Relaxed surfaces of RbCdCl3 (Pnma)

Miller indices refer to the conventional cell with roughly a = 7.2 Å, b = 10.2 Å, c = 7.2 Å. A slab's termination, or an adsorbate's site, needn't be the most stable one. Unless it was free, the lattice is the bulk crystal's, which may come from another functional.

A (100) slab (8 Cd, 24 Cl and 8 Rb atoms), relaxed in r2SCAN+rVV10:
40
Lattice="7.2106 0 0 0 10.3658 0 0 0 29.8738" pbc="T T F"
Cl 5.607 5.331 8.012
Cl 5.607 10.218 8.012
Rb 6.971 2.591 9.232
Cl 3.614 2.591 9.419
Cl 3.101 7.774 9.519
Cd 3.752 5.248 9.588
Cd 3.752 10.301 9.588
Rb 6.951 7.774 9.736
Cl 1.478 0.227 10.823
Cl 1.478 4.956 10.823
Cl 5.13 5.426 11.776
Cl 5.13 10.123 11.776
Rb 3.572 2.591 12.756
Cl 6.956 2.591 13.05
Cd 0.149 5.189 13.093
Cl 0.463 7.774 13.101
Cd 0.149 10.359 13.093
Rb 3.766 7.774 13.525
Cl 2.246 0.264 14.582
Cl 2.246 4.918 14.582
Cl 5.851 5.447 15.292
Cl 5.851 10.101 15.292
Rb 0.161 2.591 16.348
Cd 3.754 0.006 16.781
Cl 4.069 2.591 16.772
Cd 3.754 5.177 16.781
Cl 3.351 7.774 16.824
Rb 7.177 7.774 17.118
Cl 1.524 0.243 18.098
Cl 1.524 4.94 18.098
Cl 5.083 5.409 19.05
Cl 5.083 10.139 19.05
Rb 3.346 2.591 20.137
Cd 0.147 0.065 20.286
Cd 0.147 5.118 20.286
Cl 6.706 2.591 20.354
Cl 0.008 7.774 20.455
Rb 3.366 7.774 20.642
Cl 2.002 0.148 21.862
Cl 2.002 5.035 21.862

A (100) slab (8 Cd, 24 Cl and 8 Rb atoms), relaxed in r2SCAN+rVV10 with the first 14 atoms held:
40
Lattice="7.2106 0 0 0 10.3658 0 0 0 30.4763" pbc="T T F"
Cl 2.102 0.282 13.115
Cl 2.102 4.901 13.115
Cl 5.707 5.465 13.717
Cl 5.707 10.084 13.717
Rb 0.077 2.591 14.921
Cd 3.605 0 15.238
Cl 3.989 2.591 15.237
Cd 3.605 5.183 15.238
Cl 3.222 7.774 15.24
Rb 7.134 7.774 15.555
Cl 1.503 0.282 16.759
Cl 1.503 4.901 16.759
Cl 5.109 5.465 17.361
Cl 5.109 10.084 17.361
Cl 2.621 7.691 7.232
Rb 6.638 8.454 7.981
Cd 2.52 6.302 9.166
Cl 1.132 4.282 9.33
Cl 1.412 0.253 9.501
Cl 4.814 5.697 9.994
Cl 5.031 9.984 10.181
Cl 0.796 7.425 10.906
Rb 3.361 2.417 10.995
Cd 7.141 0.149 11.459
Cd 7.132 5.076 11.55
Cl 6.477 2.644 11.821
Rb 3.805 7.902 12.186
Rb 3.405 2.719 18.291
Cl 0.734 7.827 18.656
Cd 0.079 10.259 18.926
Cd 0.069 5.331 19.018
Rb 3.849 7.6 19.482
Cl 6.414 2.242 19.57
Cl 2.18 4.801 20.295
Cl 2.397 0.514 20.482
Cl 5.798 5.436 20.975
Cl 6.078 9.465 21.147
Cd 4.691 1.119 21.311
Rb 0.573 3.271 22.496
Cl 4.59 2.508 23.244

A (120) slab (12 Cd, 36 Cl and 12 Rb atoms), relaxed in r2SCAN+rVV10 with the first 22 atoms held:
60
Lattice="7.2106 0 0 0 17.8863 0 0 0 28.4608" pbc="T T F"
Cl 5.109 4.83 12.063
Cl 1.503 4.012 12.174
Cl 5.109 13.446 12.523
Rb 0.077 1.175 12.991
Cl 3.989 1.433 13.173
Cd 0 5.905 13.174
Cl 3.222 10.378 13.175
Cd 0 14.849 13.174
Rb 7.134 10.635 13.358
Cl 2.102 16.251 13.826
Cl 5.707 7.799 14.175
Cl 2.102 6.981 14.286
Cl 5.707 16.415 14.635
Rb 3.528 4.145 15.103
Cl 6.827 4.402 15.285
Cd 3.605 8.875 15.286
Cl 0.383 13.348 15.287
Cd 3.605 17.818 15.286
Rb 3.682 13.605 15.47
Cl 1.503 1.335 15.938
Cl 5.109 10.769 16.287
Cl 1.503 9.951 16.398
Cl 7.165 16.447 7.268
Cl 5.969 7.603 7.864
Rb 7.118 13.537 8.881
Cl 3.289 4.648 9.029
Cd 0.073 0.08 9.07
Cl 3.782 13.542 9.051
Rb 7.119 4.798 9.176
Cd 0.102 9.036 9.202
Cl 2.213 10.263 9.259
Cl 2.246 0.957 9.949
Cl 5.818 1.886 9.91
Cl 5.755 10.639 10.379
Cd 3.566 3.036 10.908
Rb 3.869 7.646 11.007
Cd 3.545 11.932 10.975
Rb 3.61 16.085 11.04
Cl 6.885 16.296 11.024
Cl 0.561 7.433 11.136
Cl 1.413 13.194 11.749
Cl 5.019 1.587 16.712
Cl 4.166 7.347 17.325
Cl 3.28 16.371 17.437
Rb 0.005 16.582 17.42
Cd 7.15 2.849 17.486
Rb 0.264 7.135 17.454
Cd 7.171 11.744 17.553
Cl 2.149 4.141 18.081
Cl 5.852 13.824 18.512
Cl 2.213 12.894 18.551
Cl 5.818 4.518 19.202
Cd 3.707 5.745 19.259
Rb 3.513 9.983 19.285
Cl 0.177 1.238 19.41
Cl 6.894 10.132 19.432
Cd 3.678 14.701 19.391
Rb 3.513 1.243 19.58
Cl 2.364 7.178 20.597
Cl 3.56 16.219 21.192

A (111) slab (12 Cd, 36 Cl and 12 Rb atoms), relaxed in r2SCAN+rVV10 with the first 23 atoms held:
60
Lattice="10.2523 0 0 5.0714 11.5639 0 0 0 29.5921" pbc="T T F"
Cl 2.375 3.44 12.545
Rb 5.461 9.268 12.452
Rb 10.478 9.22 12.551
Cl 5.205 5.819 12.945
Cl 8.169 11.413 13.324
Cd 2.645 5.884 13.45
Cd 7.771 5.884 13.45
Cl 7.374 0.354 13.576
Cl 10.338 5.948 13.956
Rb 5.065 2.548 14.35
Rb 10.082 2.499 14.448
Cl 13.168 8.327 14.356
Cl 7.503 8.085 14.844
Cl 5.205 10.971 15.492
Cl 7.374 4.494 15.623
Cd 7.771 10.53 15.748
Cd 12.898 10.53 15.748
Cl 3.097 5.001 15.872
Cl 10.338 10.088 16.003
Cl 2.968 1.41 16.651
Rb 10.642 6.996 17.047
Cl 7.556 1.168 17.14
Rb 5.407 6.947 17.145
Cl 7.606 5.897 7.866
Cl 10.593 7.929 7.951
Rb 0.038 0.014 8.244
Cl 4.824 8.167 8.36
Cl 8.022 2.173 8.808
Cd 8.067 8.023 8.848
Cl 2.24 2.461 8.907
Cd 12.749 8.217 9.063
Cl 7.824 10.361 9.494
Rb 5.252 4.494 9.76
Rb 10.096 4.547 9.751
Cl 12.851 10.248 10.499
Cl 12.473 6.532 10.916
Cl 5.169 1.497 11.018
Cd 7.749 1.249 11.113
Cd 2.633 1.266 11.081
Cl 8.183 7.292 11.315
Cl 10.366 0.807 11.493
Cl 7.984 3.688 12.096
Cl 10.387 3.602 17.586
Cl 13.323 9.11 17.892
Cd 2.638 3.551 18.102
Cd 7.801 3.582 18.111
Cl 5.187 3.872 18.288
Cl 7.222 9.865 18.277
Cl 8.116 6.089 18.809
Rb 5.186 0.35 19.172
Rb 10.108 0.56 19.256
Cl 12.714 6.013 19.793
Cd 7.792 8.207 20.095
Cl 2.649 2.29 20.288
Cd 12.993 8.379 20.332
Cl 7.716 2.641 20.434
Cl 10.096 8.835 20.586
Cl 5.558 7.747 21.019
Rb 5.07 4.437 21.356
Cl 13.179 10.48 21.412

A (121) slab (12 Cd, 36 Cl and 12 Rb atoms), relaxed in r2SCAN+rVV10:
60
Lattice="10.2523 0 0 -0.1096 14.5791 0 0 0 26.4478" pbc="T T F"
Cl 2.427 7.095 8.039
Cl 7.544 3.986 8.082
Cl 2.456 14.334 8.131
Cl 7.845 11.33 8.162
Cl 5.108 9.27 9.173
Rb 10.143 5.598 9.435
Rb 5.041 5.651 9.368
Cl 0.075 2.245 9.532
Rb 5.186 12.798 9.505
Cd 2.581 8.958 9.634
Cl 5.191 1.571 9.722
Cd 2.598 1.654 9.679
Cd 7.72 2.122 9.666
Cd 7.641 9.435 9.704
Rb 0.085 12.734 9.658
Cl -0.02 9.07 9.85
Cl 7.919 14.432 10.935
Cl 2.803 3.931 10.998
Cl 7.429 7.149 10.964
Cl 2.632 11.211 10.962
Cl 2.948 7.63 11.817
Cl 2.231 0.364 11.884
Cl 7.408 3.481 11.85
Cl 7.627 10.678 11.955
Cl 0.029 5.621 12.747
Rb 10.096 2.138 13.015
Cl 5.092 13.186 12.984
Rb 4.899 1.954 13.228
Cd 2.59 5.568 13.224
Cd 7.717 5.568 13.224
Rb 0.282 9.182 13.22
Cd 2.536 12.857 13.224
Cd 7.662 12.857 13.224
Rb 5.337 8.998 13.433
Cl -0.02 12.529 13.464
Cl 5.152 5.515 13.701
Cl 7.807 0.458 14.493
Cl 2.233 3.506 14.631
Cl 8.025 7.654 14.598
Cl 2.949 10.772 14.563
Cl 2.378 7.205 15.45
Cl 8.005 3.987 15.484
Cl 7.405 11.283 15.513
Cl 2.439 14.504 15.486
Cl 5.201 2.066 16.598
Cd 7.792 1.701 16.744
Cl -0.01 9.565 16.725
Cd 2.6 2.178 16.814
Cd 7.714 9.014 16.781
Cd 2.583 9.482 16.769
Rb 4.987 12.981 16.789
Cl 5.106 8.891 16.916
Rb 10.138 12.917 16.943
Rb 5.29 5.538 17.013
Rb 0.14 5.484 17.08
Cl 0.073 1.866 17.274
Cl 2.615 11.381 18.317
Cl 7.479 14.385 18.286
Cl 2.754 4.041 18.408
Cl 7.889 7.15 18.366

A (010) slab (4 Cd, 12 Cl and 4 Rb atoms), relaxed in r2SCAN+rVV10 with the first 10 atoms held:
20
Lattice="7.2106 0 0 0 7.2882 0 0 0 23.9565" pbc="T T F"
Cl 3.222 0.002 10.824
Rb 7.134 0.317 10.824
Cl 0.383 3.646 10.824
Rb 3.682 3.961 10.824
Cl 5.109 2.123 13.133
Cl 5.707 5.767 13.133
Cd 3.605 0 13.415
Cd 0 3.644 13.415
Cl 1.503 1.521 13.697
Cl 2.102 5.165 13.697
Cl 1.439 1.582 7.853
Cl 2.167 5.227 7.853
Cd 3.533 0.079 8.276
Cd 0.073 3.723 8.276
Cl 5.134 2.091 8.392
Cl 5.682 5.735 8.392
Rb 3.65 3.355 15.786
Rb 7.166 6.999 15.786
Cl 3.863 0.006 16.007
Cl 6.953 3.65 16.007

A (011) slab (8 Cd, 24 Cl and 8 Rb atoms), relaxed in r2SCAN+rVV10 with the first 12 atoms held:
40
Lattice="7.2882 0 0 0 12.6271 0 0 0 27.3951" pbc="T T F"
Cd 3.644 0.137 11.983
Cd 0 6.451 11.983
Cl 3.642 2.483 13.148
Cl 0.002 8.797 13.148
Cl 2.123 5.824 13.378
Cl 1.521 12.137 13.378
Rb 6.971 2.221 13.526
Rb 3.961 8.534 13.526
Cl 5.767 5.482 13.869
Cl 5.165 11.795 13.869
Cd 3.644 4.392 14.942
Cd 0 10.705 14.942
Cl 5.771 3.118 7.728
Cl 5.161 9.432 7.728
Cd 0.001 2.191 9.272
Cd 3.643 8.504 9.272
Cl 2.135 1.07 9.795
Cl 1.509 7.383 9.795
Rb 3.722 4.08 10.241
Rb 7.21 10.393 10.241
Cl 5.807 0.672 10.723
Cl 5.125 6.985 10.723
Cl 0.333 4.097 10.951
Cl 3.311 10.411 10.951
Cl 1.538 3.363 16.056
Cl 2.106 9.676 16.056
Rb 3.331 0.133 16.488
Cl 5.067 2.855 16.542
Rb 0.314 6.447 16.488
Cl 5.865 9.168 16.542
Cl 7.122 0.029 16.679
Cl 3.81 6.343 16.679
Cd 7.265 2.408 17.903
Cd 3.667 8.721 17.903
Rb 3.193 4.356 19.181
Cl 6.815 4.477 19.193
Rb 0.451 10.669 19.181
Cl 4.118 10.79 19.193
Cl 1.728 1.326 19.308
Cl 1.916 7.639 19.308

A (101) slab (8 Cd, 24 Cl and 8 Rb atoms), relaxed in r2SCAN+rVV10:
40
Lattice="10.2523 0 0 0 10.3658 0 0 0 26.1536" pbc="T T F"
Cl 7.919 0.434 7.874
Cl 7.919 4.748 7.874
Rb 5.53 2.591 8.237
Rb 10.087 2.591 8.586
Cl 4.943 5.458 9.898
Cl 4.943 10.091 9.898
Cl 2.754 2.591 10.054
Cd 7.64 5.223 10.279
Cl 7.962 7.774 10.296
Cd 7.64 10.326 10.279
Cl 2.248 7.774 10.749
Cd 2.624 0.006 10.799
Cd 2.624 5.177 10.799
Cl 0.111 0.279 10.924
Cl 7.478 2.591 10.891
Cl 0.111 4.904 10.924
Rb 5.007 7.774 12.554
Rb 10.012 7.774 12.85
Cl 7.273 5.493 12.899
Cl 7.273 10.055 12.899
Cl 3.198 0.311 13.255
Rb 0.46 2.591 13.304
Cl 3.198 4.872 13.255
Rb 5.465 2.591 13.599
Cl 0.108 5.462 15.23
Cl 0.108 10.086 15.23
Cl 2.994 7.774 15.263
Cl 8.223 2.591 15.405
Cd 7.848 5.189 15.355
Cd 7.848 10.36 15.355
Cd 2.832 0.04 15.875
Cl 2.509 2.591 15.857
Cd 2.832 5.143 15.875
Cl 7.717 7.774 16.1
Cl 5.529 0.275 16.256
Cl 5.529 4.908 16.256
Rb 0.385 7.774 17.567
Rb 4.942 7.774 17.917
Cl 2.553 5.617 18.28
Cl 2.553 9.931 18.28

A (012) slab (12 Cd, 36 Cl and 12 Rb atoms), relaxed in r2SCAN+rVV10 with the first 26 atoms held:
60
Lattice="7.2882 0 0 0 21.9498 0 0 0 27.4382" pbc="T T F"
Cl 5.767 8.182 11.541
Cl 3.642 5.1 11.654
Rb 3.327 15.974 11.944
Rb 6.971 4.949 12.089
Cl 7.287 15.823 12.378
Cl 2.123 12.741 12.492
Cl 1.521 2.299 12.678
Cd 3.644 7.422 12.868
Cd 0 18.397 12.868
Cl 5.767 12.544 13.058
Cl 5.165 2.102 13.243
Cl 0.002 20.97 13.357
Rb 0.317 9.895 13.646
Rb 3.961 20.819 13.792
Cl 3.646 9.744 14.081
Cl 1.521 6.662 14.195
Cl 2.123 18.169 14.38
Cd 0 1.342 14.57
Cd 3.644 12.317 14.57
Cl 5.165 6.465 14.76
Cl 5.767 17.973 14.946
Cl 3.642 14.891 15.06
Rb 3.327 3.815 15.349
Rb 6.971 14.739 15.494
Cl 7.287 3.664 15.784
Cl 2.123 0.582 15.898
Cl 4.94 20.141 7.895
Cl 5.447 9.077 7.953
Rb 4.086 6.269 8.695
Cl 0.468 6.178 8.96
Cl 5.301 2.844 9.482
Cd 0.034 8.587 9.49
Cd 3.492 19.657 9.692
Cl 5.29 14.212 9.793
Cl 0.357 11.241 9.884
Rb 6.805 21.799 10.141
Rb 4.114 11.131 10.194
Cl 1.414 18.624 10.506
Cl 2.998 0.014 10.704
Cl 2.24 8.518 10.964
Cd 7.19 13.451 11.15
Cd 3.643 2.484 11.234
Cl 5.1 18.758 11.481
Cl 1.456 11.956 15.957
Cd 7.287 6.28 16.204
Cd 3.546 17.262 16.288
Cl 5.884 0.246 16.474
Cl 6.642 8.75 16.734
Cl 5.058 12.09 16.933
Rb 0.47 19.582 17.244
Rb 3.161 8.915 17.297
Cl 1.646 16.502 17.646
Cl 4.001 19.473 17.554
Cd 7.136 11.057 17.746
Cd 3.678 0.177 17.948
Cl 1.657 5.92 17.956
Cl 4.112 2.586 18.478
Rb 0.442 2.495 18.743
Cl 1.296 10.572 19.543
Cl 1.803 21.637 19.485
